Relaxed structures from a DFT study of Sn on Si's site at the Si core of the basal 90° Shockley partial in SiC (P63mc)

They can include metastable forms and reference structures, such as a clean host or a free molecule. Learned potentials proposed many of the starting structures, and made any amorphous part.

The defect in the dipole's cell (C448Si447Sn), relaxed in r2SCAN:
896
Lattice="19.5527 -20.1928 -1.5565 17.7566 20.1928 1.5522 0 0 12.3107" pbc="T T T"
Si 8.974 -2.384 -0.185
C 8.889 -5.5 -0.064
C 17.585 -17.965 -0.015
Si 19.376 -17.342 -0.009
C 19.457 -15.449 -0.011
Si 15.941 -14.795 -0.014
Si 21.246 -14.824 -0.012
C 15.973 -12.903 -0.014
C 21.285 -12.921 -0.013
Si 14.213 -12.258 -0.017
Si 19.514 -12.287 -0.012
Si 24.854 -12.311 -0.02
C 14.207 -10.389 -0.017
C 19.521 -10.395 -0.012
C 24.865 -10.399 -0.014
Si 12.43 -9.782 -0.015
Si 17.743 -9.764 -0.012
Si 23.084 -9.756 -0.012
Si 28.433 -9.764 -0.016
C 12.412 -7.909 -0.02
C 17.721 -7.871 -0.011
C 23.076 -7.845 -0.009
C 28.443 -7.835 -0.009
Si 8.882 -7.349 -0.036
Si 14.172 -7.278 -0.013
Si 19.49 -7.24 -0.009
Si 24.858 -7.2 -0.008
Si 30.236 -7.211 -0.017
C 14.13 -5.402 -0.009
C 19.436 -5.35 -0.007
C 24.829 -5.288 -0.003
C 30.263 -5.295 -0.021
Si 10.644 -4.884 -0.02
Si 5.409 -4.81 -0.022
Si 15.875 -4.746 -0.007
Si 21.201 -4.706 -0.008
Si 32.086 -4.699 -0.012
Si 26.619 -4.622 0.031
C 10.653 -3.053 -0.009
C 5.492 -2.924 -0.019
C 15.773 -2.855 0.001
C 21.085 -2.811 -0.01
C 32.172 -2.797 -0.018
Si 13.988 -2.252 0.003
Si 3.791 -2.237 0.01
Si 19.265 -2.197 -0.005
Si 24.641 -2.117 0.013
Si 30.384 -2.13 -0.041
C 13.784 -0.365 0.027
C 19.053 -0.312 -0.002
C 36.014 -0.305 -0.006
C 26.564 -2.688 0.091
C 4.057 -0.345 0.071
Si 5.934 0.244 0.122
Si 11.99 0.23 0.07
Si 27.169 0.537 0.373
Si 9.406 0.205 1.201
C 8.072 -3.026 1.362
Si 25.071 0.541 1.405
C 8.968 2.096 1.413
C 30.178 2.203 1.387
C 20.237 -17.98 1.532
C 22.122 -15.466 1.529
C 16.807 -15.431 1.526
Si 23.921 -14.851 1.521
Si 18.586 -14.808 1.527
C 18.625 -12.911 1.526
C 23.954 -12.939 1.521
C 13.344 -12.845 1.527
Si 16.858 -12.28 1.526
Si 22.18 -12.295 1.525
C 11.549 -10.4 1.526
C 16.86 -10.396 1.526
C 22.191 -10.395 1.527
C 27.54 -10.41 1.523
Si 9.771 -9.799 1.523
Si 15.086 -9.77 1.526
Si 20.409 -9.761 1.528
Si 25.76 -9.756 1.525
C 9.764 -7.936 1.511
C 15.064 -7.888 1.525
C 20.391 -7.861 1.529
C 25.762 -7.834 1.53
Si 11.529 -7.319 1.525
Si 16.825 -7.253 1.529
Si 22.167 -7.226 1.53
Si 27.549 -7.191 1.535
C 6.256 -5.453 1.515
C 11.509 -5.459 1.529
C 16.773 -5.369 1.532
C 22.118 -5.331 1.532
C 27.558 -5.272 1.547
Si 8.029 -4.874 1.457
Si 13.242 -4.784 1.529
Si 18.527 -4.724 1.532
Si 23.892 -4.677 1.534
Si 29.387 -4.663 1.533
C 2.89 -2.871 1.541
C 13.168 -2.893 1.541
C 18.412 -2.832 1.534
C 23.775 -2.782 1.537
C 29.46 -2.768 1.53
Si 6.373 -2.357 1.526
Si 11.396 -2.309 1.526
Si 16.61 -2.215 1.541
Si 21.937 -2.175 1.533
Si 33.119 -2.178 1.526
C 21.689 -0.292 1.531
C 33.36 -0.283 1.5
Si 19.89 0.329 1.54
Si 35.163 0.335 1.524
Si 29.945 0.351 1.489
C 14.38 2.178 1.55
C 19.718 2.221 1.541
C 24.869 2.39 1.535
Si 5.184 2.797 1.544
Si 10.752 2.757 1.515
Si 16.151 2.822 1.545
Si 21.46 2.865 1.538
Si 31.898 2.882 1.508
C 5.25 4.697 1.535
C 10.688 4.66 1.53
C 16.066 4.712 1.542
C 21.392 4.75 1.544
C 31.919 4.778 1.542
Si 7.057 5.308 1.508
Si 12.469 5.315 1.539
Si 17.836 5.355 1.542
Si 28.413 5.508 1.529
C 7.078 7.229 1.527
C 12.443 7.225 1.541
C 17.797 7.251 1.543
C 23.116 7.285 1.547
C 28.415 7.361 1.525
Si 10.655 7.852 1.538
Si 16.012 7.869 1.543
Si 21.339 7.889 1.544
Si 26.642 7.933 1.544
C 10.658 9.77 1.542
C 16.007 9.763 1.544
C 21.327 9.766 1.542
C 26.638 9.79 1.537
Si 14.229 10.4 1.544
Si 19.557 10.397 1.543
Si 24.863 10.39 1.54
C 14.252 12.306 1.547
C 19.572 12.287 1.544
C 24.864 12.257 1.535
Si 16.041 12.928 1.547
Si 21.347 12.9 1.542
C 16.098 14.821 1.549
C 21.39 14.782 1.543
Si 17.893 15.449 1.549
Si 27.665 -2.102 1.604
C 11.155 -0.419 1.592
C 1.347 -0.317 1.551
C 16.39 -0.33 1.558
Si 3.154 0.303 1.567
Si 14.569 0.286 1.583
C 3.357 2.194 1.551
Si 26.615 2.982 1.584
C 26.664 4.845 1.575
Si 23.143 5.405 1.55
C 18.007 17.345 1.555
Si 16.259 17.992 1.552
C 28.165 -0.25 1.729
C 6.746 -0.521 1.758
C 8.278 -0.525 2.471
Si 8.809 -2.355 2.905
Si 8.881 -7.336 3.045
C 8.878 -5.476 3.02
Si 10.618 -4.828 3.049
Si 24.682 -2.119 3.045
C 30.813 -0.252 3.017
C 24.406 -0.235 3.002
Si 7.943 2.719 2.971
C 7.955 4.642 3.026
C 17.581 -17.965 3.065
Si 19.372 -17.341 3.068
C 19.455 -15.448 3.066
Si 15.951 -14.782 3.068
Si 21.243 -14.822 3.065
C 15.979 -12.895 3.068
C 21.283 -12.92 3.064
Si 14.215 -12.26 3.072
Si 19.512 -12.287 3.066
Si 24.856 -12.312 3.058
C 14.209 -10.392 3.07
C 19.52 -10.395 3.067
C 24.867 -10.4 3.064
Si 12.432 -9.786 3.065
Si 17.742 -9.765 3.067
Si 23.085 -9.757 3.066
Si 28.433 -9.762 3.064
C 12.418 -7.919 3.059
C 17.72 -7.872 3.068
C 23.076 -7.846 3.068
C 28.442 -7.834 3.074
Si 14.174 -7.279 3.063
Si 19.489 -7.241 3.068
Si 24.859 -7.201 3.068
Si 30.236 -7.21 3.076
C 14.133 -5.403 3.064
C 19.435 -5.351 3.071
C 24.832 -5.291 3.07
C 30.264 -5.295 3.085
Si 5.409 -4.816 3.065
Si 15.874 -4.744 3.071
Si 21.199 -4.708 3.07
Si 32.089 -4.702 3.075
Si 26.622 -4.625 3.076
C 5.497 -2.939 3.073
C 10.575 -2.934 3.056
C 15.77 -2.851 3.078
C 21.079 -2.815 3.071
C 32.184 -2.806 3.079
C 26.573 -2.693 3.078
Si 3.786 -2.247 3.08
Si 13.98 -2.246 3.085
Si 19.263 -2.198 3.074
Si 30.413 -2.12 3.071
C 13.698 -0.364 3.14
C 3.974 -0.349 3.11
C 19.043 -0.314 3.073
C 36.003 -0.303 3.074
Si 5.767 0.241 3.146
Si 0.506 0.321 3.093
Si 17.245 0.312 3.086
Si 22.548 0.361 3.05
Si 32.56 0.357 3.053
C 6.07 2.132 3.067
C 11.661 2.121 3.086
C 17.066 2.205 3.082
C 22.341 2.247 3.082
C 27.334 2.28 3.143
C 32.71 2.254 3.074
Si 2.491 2.83 3.092
Si 13.452 2.783 3.089
Si 18.82 2.844 3.079
Si 24.055 2.93 3.102
Si 34.49 2.871 3.075
Sn 29.285 3.012 3.074
C 13.376 4.681 3.08
C 18.738 4.731 3.081
C 24.027 4.803 3.101
C 29.297 5.066 3.084
Si 9.759 5.279 3.065
Si 15.156 5.335 3.082
Si 20.497 5.374 3.082
Si 25.779 5.449 3.106
Si 31.091 5.485 3.081
C 9.758 7.207 3.075
C 15.121 7.238 3.082
C 20.461 7.263 3.082
C 25.77 7.318 3.09
Si 7.978 7.862 3.069
Si 13.333 7.859 3.082
Si 18.682 7.878 3.082
Si 23.992 7.907 3.085
Si 29.309 7.928 3.081
C 13.332 9.765 3.083
C 18.671 9.765 3.082
C 23.981 9.774 3.079
Si 11.553 10.416 3.081
Si 16.898 10.398 3.083
Si 22.209 10.392 3.081
C 11.569 12.339 3.085
C 16.919 12.296 3.085
C 22.216 12.272 3.08
Si 13.368 12.947 3.085
Si 18.7 12.918 3.084
Si 23.988 12.873 3.073
C 13.414 14.846 3.087
C 18.755 14.807 3.087
Si 20.54 15.428 3.084
Si 15.224 15.465 3.087
C 15.331 17.364 3.089
Si 18.913 17.979 3.095
Si 11.82 0.221 3.187
Si 27.848 0.526 3.45
Si 8.34 0.215 4.293
C 8.058 -3.005 4.496
Si 29.97 0.502 4.504
C 8.796 2.082 4.502
C 20.236 -17.979 4.606
C 22.121 -15.464 4.603
C 16.809 -15.435 4.607
Si 18.587 -14.809 4.607
Si 23.921 -14.849 4.596
C 13.321 -12.883 4.605
C 18.625 -12.912 4.606
C 23.954 -12.939 4.597
Si 16.859 -12.28 4.607
Si 22.179 -12.295 4.602
C 11.552 -10.397 4.607
C 16.861 -10.395 4.607
C 22.191 -10.395 4.604
C 27.539 -10.412 4.6
Si 9.772 -9.801 4.599
Si 15.086 -9.767 4.607
Si 20.41 -9.76 4.605
Si 25.761 -9.755 4.603
C 9.765 -7.939 4.584
C 15.063 -7.885 4.605
C 20.393 -7.86 4.607
C 25.761 -7.832 4.608
Si 11.528 -7.318 4.589
Si 16.825 -7.253 4.607
Si 22.17 -7.223 4.607
Si 27.544 -7.182 4.613
C 6.257 -5.46 4.597
C 11.507 -5.454 4.582
C 16.772 -5.368 4.609
C 22.125 -5.325 4.609
C 27.534 -5.249 4.626
Si 8.021 -4.865 4.556
Si 13.248 -4.795 4.603
Si 18.526 -4.725 4.61
Si 23.904 -4.67 4.607
Si 29.34 -4.612 4.61
C 2.893 -2.865 4.621
C 13.182 -2.915 4.613
C 18.411 -2.832 4.613
C 23.809 -2.767 4.6
C 29.339 -2.639 4.61
Si 11.415 -2.362 4.626
Si 6.377 -2.297 4.609
Si 16.611 -2.215 4.617
Si 21.949 -2.172 4.604
Si 33.13 -2.179 4.61
C 1.362 -0.318 4.64
C 16.404 -0.33 4.624
C 21.69 -0.293 4.581
C 33.362 -0.285 4.607
Si 14.594 0.288 4.64
Si 19.888 0.328 4.602
Si 35.162 0.336 4.617
Si 25.107 0.384 4.606
C 3.371 2.189 4.634
C 14.396 2.181 4.623
C 19.712 2.221 4.617
Si 10.683 2.685 4.598
Si 5.205 2.782 4.627
Si 16.158 2.825 4.621
Si 21.453 2.865 4.619
Si 31.929 2.927 4.645
C 10.655 4.619 4.61
C 5.257 4.687 4.615
C 16.07 4.714 4.62
C 21.389 4.752 4.621
C 26.662 4.832 4.647
C 31.938 4.808 4.617
Si 7.064 5.294 4.588
Si 12.451 5.295 4.616
Si 17.838 5.357 4.62
Si 23.136 5.418 4.627
C 7.081 7.221 4.604
C 12.435 7.214 4.618
C 17.798 7.251 4.62
C 23.112 7.293 4.624
C 28.415 7.355 4.639
Si 10.652 7.853 4.614
Si 16.013 7.87 4.62
Si 21.337 7.892 4.622
Si 26.643 7.931 4.629
C 10.658 9.77 4.619
C 16.007 9.764 4.621
C 21.326 9.768 4.62
C 26.638 9.788 4.616
Si 14.23 10.402 4.621
Si 19.556 10.397 4.621
Si 24.864 10.392 4.617
C 14.252 12.308 4.623
C 19.571 12.287 4.622
C 24.865 12.261 4.612
Si 16.041 12.929 4.623
Si 21.346 12.899 4.62
C 16.097 14.823 4.625
C 21.389 14.78 4.621
Si 17.893 15.45 4.626
C 18.006 17.349 4.632
Si 16.255 17.993 4.63
Si 27.374 -2.08 4.681
C 6.595 -0.402 4.687
Si 3.182 0.298 4.666
C 24.917 2.284 4.651
Si 26.623 2.963 4.689
Si 28.412 5.498 4.65
C 11.024 -0.532 4.836
C 26.879 -0.257 4.812
C 30.225 2.31 4.775
C 9.483 -0.553 5.513
Si 8.974 -2.384 5.97
C 17.598 -17.968 6.146
Si 19.383 -17.343 6.148
C 19.459 -15.449 6.145
Si 15.941 -14.795 6.144
Si 21.247 -14.823 6.144
C 15.97 -12.904 6.144
C 21.285 -12.921 6.142
Si 14.206 -12.272 6.143
Si 19.514 -12.287 6.144
Si 24.854 -12.311 6.135
C 14.205 -10.398 6.143
C 19.522 -10.395 6.144
C 24.866 -10.399 6.141
Si 12.431 -9.782 6.143
Si 17.744 -9.764 6.144
Si 23.084 -9.756 6.143
Si 28.433 -9.764 6.14
C 12.413 -7.91 6.137
C 17.721 -7.871 6.145
C 23.076 -7.846 6.146
C 28.442 -7.835 6.147
Si 8.883 -7.349 6.12
Si 14.172 -7.277 6.144
Si 19.49 -7.24 6.146
Si 24.857 -7.201 6.147
Si 30.235 -7.211 6.139
C 8.889 -5.501 6.092
C 14.13 -5.401 6.147
C 19.436 -5.35 6.148
C 30.262 -5.295 6.136
Si 10.644 -4.884 6.136
Si 5.409 -4.811 6.134
Si 15.875 -4.746 6.149
Si 21.201 -4.706 6.147
Si 32.085 -4.698 6.144
C 10.653 -3.053 6.146
C 5.492 -2.925 6.136
C 21.085 -2.811 6.145
C 32.17 -2.796 6.141
Si 30.381 -2.128 6.137
C 24.226 -0.265 6.109
C 36.015 -0.305 6.148
C 30.653 -0.249 6.097
Si 22.483 0.35 6.133
Si 32.505 0.363 6.131
C 11.688 2.122 6.141
Si 7.954 2.723 6.09
C 7.959 4.645 6.125
Si 9.759 5.282 6.144
Si 7.978 7.862 6.146
C 24.828 -5.29 6.153
Si 26.618 -4.627 6.19
C 15.774 -2.855 6.156
Si 13.989 -2.252 6.158
Si 3.791 -2.238 6.166
Si 19.265 -2.197 6.15
Si 24.64 -2.119 6.171
C 13.784 -0.365 6.182
C 4.057 -0.345 6.226
C 19.053 -0.312 6.153
Si 11.991 0.23 6.226
Si 0.503 0.322 6.166
Si 17.239 0.312 6.166
C 6.101 2.141 6.183
C 17.063 2.204 6.163
C 22.327 2.245 6.159
C 27.509 2.349 6.225
C 32.735 2.25 6.174
Si 2.489 2.834 6.166
Si 13.463 2.795 6.153
Si 18.819 2.841 6.16
Si 24.042 2.934 6.165
Si 29.27 2.939 6.212
Si 34.503 2.866 6.167
C 13.381 4.688 6.155
C 18.737 4.729 6.16
C 24.021 4.804 6.161
C 29.291 4.821 6.166
Si 15.158 5.338 6.156
Si 20.497 5.374 6.161
Si 25.777 5.443 6.181
Si 31.062 5.428 6.159
C 9.759 7.209 6.152
C 15.123 7.239 6.158
C 20.461 7.263 6.161
C 25.765 7.312 6.167
Si 13.334 7.858 6.156
Si 18.681 7.878 6.16
Si 23.99 7.905 6.163
Si 29.31 7.937 6.167
C 13.334 9.763 6.158
C 18.671 9.765 6.16
C 23.982 9.773 6.157
Si 11.555 10.411 6.159
Si 16.898 10.398 6.16
Si 22.209 10.392 6.159
C 11.575 12.328 6.163
C 16.919 12.297 6.162
C 22.216 12.271 6.158
Si 13.37 12.944 6.164
Si 18.7 12.918 6.161
Si 23.99 12.869 6.153
C 13.42 14.842 6.167
C 18.755 14.809 6.164
Si 20.54 15.431 6.163
Si 15.227 15.463 6.166
C 15.337 17.362 6.169
Si 18.915 17.98 6.174
C 26.561 -2.697 6.254
Si 5.934 0.244 6.277
Si 27.166 0.529 6.529
Si 9.406 0.206 7.356
C 8.072 -3.025 7.517
Si 8.029 -4.874 7.612
Si 25.073 0.533 7.562
C 8.968 2.096 7.568
C 20.245 -17.981 7.688
C 22.123 -15.466 7.684
C 16.809 -15.433 7.681
Si 23.922 -14.851 7.677
Si 18.587 -14.808 7.682
C 13.326 -12.881 7.683
C 18.624 -12.912 7.682
C 23.955 -12.939 7.676
Si 16.857 -12.28 7.681
Si 22.18 -12.295 7.681
C 11.55 -10.406 7.681
C 16.861 -10.396 7.681
C 22.192 -10.395 7.682
C 27.54 -10.411 7.678
Si 9.772 -9.804 7.678
Si 15.086 -9.773 7.682
Si 20.409 -9.761 7.683
Si 25.76 -9.756 7.68
C 9.765 -7.939 7.666
C 15.064 -7.89 7.681
C 20.391 -7.862 7.685
C 25.762 -7.835 7.685
Si 11.529 -7.319 7.681
Si 16.825 -7.254 7.684
Si 22.167 -7.226 7.685
Si 27.549 -7.193 7.691
C 6.257 -5.454 7.671
C 11.508 -5.459 7.684
C 16.773 -5.369 7.687
C 22.118 -5.332 7.687
C 27.557 -5.275 7.704
Si 13.242 -4.783 7.684
Si 18.527 -4.725 7.687
Si 23.891 -4.678 7.69
Si 29.385 -4.665 7.69
C 2.891 -2.871 7.696
C 13.167 -2.893 7.697
C 18.412 -2.832 7.69
C 23.773 -2.784 7.693
C 29.454 -2.771 7.692
Si 6.373 -2.356 7.681
Si 11.396 -2.308 7.681
Si 16.61 -2.215 7.697
Si 21.936 -2.176 7.69
Si 33.122 -2.181 7.683
C 11.155 -0.419 7.747
C 1.349 -0.318 7.705
C 16.39 -0.33 7.714
C 21.687 -0.294 7.688
C 33.37 -0.289 7.658
Si 3.155 0.303 7.722
Si 14.569 0.286 7.738
Si 19.889 0.328 7.697
Si 35.17 0.333 7.68
Si 29.929 0.383 7.683
C 3.358 2.194 7.705
C 14.379 2.178 7.705
C 19.716 2.221 7.7
C 30.087 2.281 7.732
C 24.903 2.386 7.709
Si 5.185 2.797 7.699
Si 10.752 2.757 7.67
Si 16.15 2.822 7.701
Si 21.457 2.866 7.699
Si 31.865 2.89 7.702
C 5.25 4.697 7.69
C 10.688 4.66 7.686
C 16.065 4.713 7.697
C 21.391 4.751 7.701
C 26.662 4.847 7.728
C 31.921 4.779 7.697
Si 7.058 5.308 7.663
Si 12.469 5.315 7.694
Si 17.835 5.356 7.698
Si 23.142 5.407 7.707
Si 28.424 5.46 7.704
C 7.078 7.229 7.682
C 12.443 7.225 7.696
C 17.796 7.251 7.698
C 23.115 7.285 7.703
C 28.425 7.326 7.699
Si 10.655 7.852 7.693
Si 16.012 7.869 7.698
Si 21.339 7.889 7.7
Si 26.649 7.918 7.703
C 10.658 9.77 7.697
C 16.006 9.763 7.699
C 21.327 9.767 7.698
C 26.643 9.779 7.693
Si 14.229 10.4 7.699
Si 19.557 10.397 7.698
Si 24.866 10.386 7.695
C 14.252 12.306 7.702
C 19.572 12.287 7.7
C 24.866 12.253 7.69
Si 16.041 12.928 7.702
Si 21.347 12.9 7.697
C 16.098 14.821 7.704
C 21.39 14.781 7.698
Si 17.893 15.449 7.704
C 18.007 17.345 7.71
Si 16.259 17.992 7.707
Si 27.662 -2.101 7.765
Si 26.656 2.99 7.757
C 6.746 -0.521 7.913
C 28.155 -0.246 7.895
C 8.277 -0.525 8.626
Si 8.808 -2.355 9.061
Si 7.943 2.719 9.127
C 17.593 -17.967 9.214
Si 19.379 -17.341 9.221
C 19.457 -15.448 9.221
Si 15.952 -14.781 9.221
Si 21.244 -14.822 9.221
C 15.977 -12.896 9.221
C 21.284 -12.92 9.219
Si 14.209 -12.274 9.222
Si 19.513 -12.287 9.221
Si 24.856 -12.312 9.213
C 14.208 -10.4 9.221
C 19.521 -10.395 9.222
C 24.867 -10.401 9.219
Si 12.434 -9.787 9.217
Si 17.743 -9.765 9.222
Si 23.085 -9.757 9.221
Si 28.433 -9.763 9.22
C 12.419 -7.92 9.213
C 17.72 -7.873 9.223
C 23.076 -7.846 9.223
C 28.443 -7.835 9.23
Si 8.882 -7.336 9.2
Si 14.174 -7.278 9.217
Si 19.489 -7.241 9.224
Si 24.859 -7.202 9.224
Si 30.236 -7.212 9.231
C 8.878 -5.476 9.175
C 14.133 -5.402 9.219
C 19.434 -5.352 9.226
C 24.831 -5.292 9.225
C 30.265 -5.297 9.24
Si 5.409 -4.816 9.22
Si 10.617 -4.828 9.204
Si 15.874 -4.744 9.226
Si 21.199 -4.709 9.226
Si 32.09 -4.704 9.23
Si 26.622 -4.625 9.232
C 5.497 -2.939 9.228
C 10.575 -2.934 9.211
C 15.77 -2.851 9.233
C 21.078 -2.817 9.227
C 32.186 -2.81 9.234
C 26.571 -2.692 9.236
Si 3.786 -2.247 9.235
Si 13.979 -2.246 9.24
Si 19.262 -2.199 9.23
Si 24.681 -2.122 9.201
Si 30.415 -2.122 9.225
C 19.042 -0.315 9.229
C 30.825 -0.26 9.168
C 36.009 -0.306 9.229
C 24.406 -0.239 9.159
Si 0.51 0.32 9.248
Si 17.244 0.312 9.241
Si 22.549 0.359 9.206
Si 32.569 0.354 9.206
C 6.07 2.132 9.222
C 11.661 2.121 9.241
C 17.064 2.205 9.237
C 22.347 2.247 9.237
C 32.722 2.251 9.229
Si 2.495 2.83 9.247
Si 13.451 2.783 9.245
Si 18.817 2.844 9.234
Si 34.497 2.869 9.23
Si 29.277 2.996 9.244
C 7.955 4.642 9.181
C 13.376 4.681 9.236
C 18.737 4.731 9.236
C 29.299 4.85 9.237
Si 9.759 5.279 9.22
Si 15.155 5.335 9.237
Si 20.495 5.376 9.238
Si 31.07 5.436 9.236
C 9.758 7.207 9.23
C 15.121 7.238 9.237
C 20.46 7.264 9.238
C 25.767 7.313 9.245
Si 7.978 7.862 9.225
Si 13.333 7.859 9.237
Si 18.681 7.879 9.237
Si 23.991 7.906 9.241
Si 29.31 7.922 9.237
C 13.332 9.765 9.238
C 18.671 9.765 9.237
C 23.982 9.773 9.235
Si 11.553 10.416 9.237
Si 16.898 10.398 9.238
Si 22.21 10.392 9.236
C 11.57 12.339 9.24
C 16.919 12.296 9.24
C 22.216 12.272 9.235
Si 13.368 12.946 9.24
Si 18.7 12.918 9.239
Si 23.99 12.87 9.229
C 13.415 14.845 9.241
C 18.755 14.807 9.242
Si 20.54 15.428 9.24
Si 15.225 15.463 9.243
C 15.333 17.361 9.244
Si 18.914 17.979 9.249
C 13.698 -0.364 9.295
C 3.974 -0.349 9.265
Si 5.767 0.241 9.301
Si 11.82 0.221 9.342
C 27.524 2.375 9.303
Si 24.064 2.93 9.257
C 24.026 4.803 9.256
Si 25.779 5.446 9.262
Si 27.875 0.561 9.599
Si 8.34 0.215 10.448
Si 29.976 0.53 10.62
C 9.765 -7.939 10.738
Si 11.528 -7.318 10.744
C 11.507 -5.454 10.737
Si 8.021 -4.865 10.711
C 8.058 -3.004 10.651
C 21.69 -0.294 10.736
C 8.796 2.082 10.658
C 30.15 2.384 10.749
Si 7.065 5.294 10.743
C 20.236 -17.979 10.762
C 22.121 -15.464 10.758
C 16.809 -15.434 10.759
Si 18.588 -14.808 10.761
Si 23.921 -14.849 10.752
C 13.321 -12.883 10.763
C 18.625 -12.912 10.76
C 23.954 -12.939 10.752
Si 16.859 -12.279 10.76
Si 22.179 -12.295 10.757
C 11.552 -10.397 10.754
C 16.861 -10.395 10.761
C 22.191 -10.395 10.76
C 27.539 -10.412 10.755
Si 9.772 -9.801 10.753
Si 15.086 -9.767 10.757
Si 20.41 -9.761 10.761
Si 25.76 -9.756 10.758
C 15.063 -7.885 10.758
C 20.393 -7.86 10.762
C 25.761 -7.833 10.763
Si 16.825 -7.253 10.761
Si 22.17 -7.223 10.763
Si 27.544 -7.183 10.769
C 6.257 -5.46 10.752
C 16.772 -5.369 10.764
C 22.125 -5.326 10.764
C 27.534 -5.25 10.781
Si 13.248 -4.795 10.758
Si 18.526 -4.725 10.765
Si 23.903 -4.67 10.763
Si 29.339 -4.614 10.763
C 2.893 -2.865 10.776
C 13.182 -2.915 10.768
C 18.41 -2.833 10.769
C 23.808 -2.768 10.755
C 29.337 -2.644 10.757
Si 11.415 -2.362 10.781
Si 6.377 -2.297 10.764
Si 16.611 -2.216 10.772
Si 21.948 -2.173 10.759
Si 33.133 -2.182 10.763
Si 27.379 -2.068 10.83
C 6.594 -0.401 10.843
C 1.363 -0.318 10.797
C 16.403 -0.33 10.779
C 33.372 -0.29 10.757
Si 3.182 0.298 10.822
Si 14.594 0.288 10.796
Si 19.888 0.328 10.757
Si 35.168 0.334 10.769
Si 25.116 0.386 10.756
C 3.372 2.189 10.79
C 14.395 2.181 10.778
C 19.711 2.22 10.77
C 24.951 2.286 10.787
Si 10.683 2.685 10.754
Si 5.205 2.782 10.783
Si 16.157 2.825 10.776
Si 21.451 2.866 10.769
Si 31.902 2.934 10.764
Si 26.663 2.974 10.829
C 10.655 4.619 10.765
C 5.258 4.687 10.771
C 16.07 4.714 10.775
C 21.388 4.752 10.775
C 26.66 4.835 10.804
C 31.942 4.809 10.773
Si 12.451 5.295 10.771
Si 17.837 5.357 10.775
Si 23.135 5.42 10.78
Si 28.425 5.45 10.785
C 7.081 7.221 10.759
C 12.435 7.214 10.773
C 17.798 7.252 10.776
C 23.111 7.294 10.778
C 28.425 7.319 10.776
Si 10.652 7.853 10.77
Si 16.013 7.87 10.775
Si 21.336 7.892 10.776
Si 26.649 7.917 10.781
C 10.658 9.77 10.774
C 16.007 9.764 10.776
C 21.325 9.769 10.775
C 26.643 9.777 10.771
Si 14.23 10.402 10.776
Si 19.556 10.397 10.776
Si 24.867 10.387 10.772
C 14.252 12.307 10.778
C 19.571 12.287 10.777
C 24.867 12.257 10.767
Si 16.041 12.928 10.779
Si 21.346 12.899 10.775
C 16.098 14.822 10.781
C 21.389 14.78 10.776
Si 17.894 15.45 10.781
C 18.008 17.347 10.787
Si 16.258 17.991 10.785
C 11.024 -0.532 10.991
C 26.892 -0.235 10.956
C 9.483 -0.553 11.668
C 30.659 -0.254 12.208
Si 7.954 2.723 12.246
C 24.231 -0.262 12.26
Si 0.502 0.322 12.323
Si 17.239 0.312 12.321
Si 22.485 0.351 12.284
Si 32.507 0.363 12.27
C 6.101 2.141 12.339
C 11.688 2.122 12.297
C 17.064 2.204 12.318
C 22.328 2.246 12.301
C 32.735 2.251 12.286
Si 2.489 2.834 12.322
Si 13.463 2.795 12.308
Si 18.82 2.841 12.314
Si 24.042 2.937 12.299
Si 29.275 2.939 12.282
Si 34.503 2.866 12.301
C 7.958 4.645 12.281
C 13.381 4.688 12.311
C 18.738 4.729 12.314
C 24.021 4.806 12.311
C 29.293 4.82 12.326
Si 9.759 5.282 12.3
Si 15.158 5.338 12.312
Si 20.497 5.374 12.315
Si 25.777 5.444 12.335
Si 31.064 5.429 12.313
C 9.759 7.209 12.307
C 15.123 7.239 12.313
C 20.461 7.263 12.316
C 25.765 7.312 12.321
Si 7.978 7.861 12.302
Si 13.334 7.858 12.311
Si 18.681 7.878 12.315
Si 23.99 7.905 12.317
Si 29.31 7.937 12.307
C 13.334 9.763 12.313
C 18.671 9.765 12.315
C 23.982 9.773 12.312
Si 11.556 10.411 12.314
Si 16.898 10.398 12.316
Si 22.209 10.392 12.313
C 11.576 12.327 12.318
C 16.919 12.296 12.317
C 22.216 12.271 12.313
Si 13.371 12.943 12.319
Si 18.7 12.918 12.317
Si 23.99 12.869 12.307
C 13.421 14.841 12.322
C 18.755 14.808 12.319
Si 20.54 15.43 12.318
Si 15.228 15.462 12.321
C 15.34 17.359 12.324
Si 18.915 17.979 12.33
C 27.513 2.355 12.382
